Relaxed point defects in Ho3N2 (P-3m1)

Each is one defect in a periodic cell, named by the atoms that it adds and removes. Nearby atoms may have rearranged, and its site needn't be the most stable one. Unless it was free, the lattice is the bulk crystal's, which may come from another functional.

One Ho vacancy (Ho35N24), relaxed in r2SCAN+D4:
59
Lattice="6.8919 0 -8.5923 -3.4459 5.9686 -8.5923 3.4459 5.9686 8.5923" pbc="T T T"
Ho 3.465 3.968 -11.259
Ho 1.733 6.959 -11.288
Ho 5.168 6.974 -11.288
N 1.745 4.968 -10.033
N 5.168 4.984 -10.037
N 3.446 7.958 -10.043
Ho 0.035 5.95 -8.601
Ho 3.46 5.97 -8.582
Ho 1.717 8.94 -8.582
Ho 5.16 8.964 -8.582
Ho 6.894 0.048 -8.535
Ho 5.21 2.958 -8.535
N 5.036 0.918 -7.246
N 6.892 4.133 -7.246
N -1.59 6.886 -7.246
N 0.016 3.976 -7.127
N 3.489 3.954 -7.13
N 1.734 6.953 -7.127
N 5.173 6.978 -7.127
N 3.431 9.943 -7.127
N 6.892 9.997 -7.13
Ho 3.512 1.957 -5.922
Ho 5.229 4.93 -5.92
Ho -1.728 5.048 -5.922
Ho 1.756 4.954 -5.891
Ho -0.068 7.928 -5.92
Ho 3.446 7.958 -5.895
Ho 6.893 7.997 -5.891
Ho 5.177 11.017 -5.92
Ho 1.732 0.999 -2.681
Ho -0.009 3.985 -2.681
Ho 3.427 3.968 -2.667
Ho 6.884 3.973 -2.695
Ho 5.159 6.947 -2.696
Ho 1.714 6.98 -2.696
Ho 8.614 6.953 -2.681
Ho 3.465 9.947 -2.696
Ho 0 9.97 -2.667
N 0 1.99 -1.417
N 3.455 1.985 -1.445
N 1.713 4.984 -1.45
N 5.153 4.958 -1.441
N 8.607 4.968 -1.445
N 6.888 7.944 -1.45
N -0.006 7.98 -1.441
N 3.446 7.958 -1.428
N 1.737 10.946 -1.45
Ho 6.859 5.947 -0.008
Ho -0.002 6.008 -0.008
Ho 3.43 5.974 0.008
Ho 5.172 8.936 0.008
Ho 1.736 8.964 0.008
Ho 1.68 2.962 0.058
N 3.403 3.955 1.463
N 1.718 6.979 1.466
N 5.158 6.952 1.466
Ho 1.662 4.933 2.67
Ho 5.135 4.955 2.701
Ho 3.446 7.958 2.699

One N vacancy (Ho36N23), relaxed in r2SCAN+D4:
59
Lattice="6.8919 0 -8.5923 -3.4459 5.9686 -8.5923 3.4459 5.9686 8.5923" pbc="T T T"
Ho 3.447 3.999 -11.276
Ho 1.646 6.92 -11.324
Ho 5.245 6.919 -11.324
N 1.71 4.974 -10.035
N 5.183 4.974 -10.035
Ho 6.892 0.002 -8.587
Ho 1.724 2.984 -8.593
Ho 5.171 2.984 -8.587
Ho 3.446 5.906 -8.565
Ho 0.003 5.969 -8.592
Ho 6.89 5.971 -8.592
Ho 5.223 8.985 -8.565
N 3.445 3.987 -7.159
N 6.886 9.943 -7.159
N 5.172 0.994 -7.137
N 0.006 3.978 -7.139
N 6.889 3.976 -7.137
N -1.724 6.967 -7.137
N 1.729 6.963 -7.148
N 5.167 6.969 -7.148
N 3.442 9.943 -7.148
Ho 3.443 1.996 -5.912
Ho 6.892 1.99 -5.885
Ho -1.728 4.968 -5.912
Ho 1.716 4.971 -5.898
Ho 5.179 4.976 -5.903
Ho -0.003 7.949 -5.903
Ho 3.446 7.958 -5.927
Ho 6.898 7.953 -5.898
Ho 5.162 10.95 -5.903
Ho 1.709 0.99 -2.679
Ho 0.012 3.969 -2.679
Ho 3.463 3.968 -2.684
Ho 6.892 4.067 -2.732
Ho 1.738 6.958 -2.683
Ho 5.166 6.979 -2.683
Ho 8.618 6.978 -2.679
Ho -0.018 9.938 -2.684
Ho 3.434 9.938 -2.683
N 0 1.99 -1.443
N 3.439 1.978 -1.443
N 1.728 4.971 -1.448
N 5.176 4.985 -1.443
N 8.608 4.985 -1.443
N 0.006 7.946 -1.443
N 3.446 7.958 -1.445
N 6.892 7.964 -1.448
N 1.718 10.94 -1.448
Ho 1.722 2.983 0.005
Ho 5.114 3.016 0.027
Ho 3.446 5.968 -0.001
Ho 6.891 5.966 0
Ho 1.722 8.953 -0.001
N 3.453 3.976 1.433
N 1.721 6.969 1.453
N 5.165 6.959 1.453
Ho 1.73 4.973 2.681
Ho 5.17 4.981 2.694
Ho 3.446 7.958 2.679
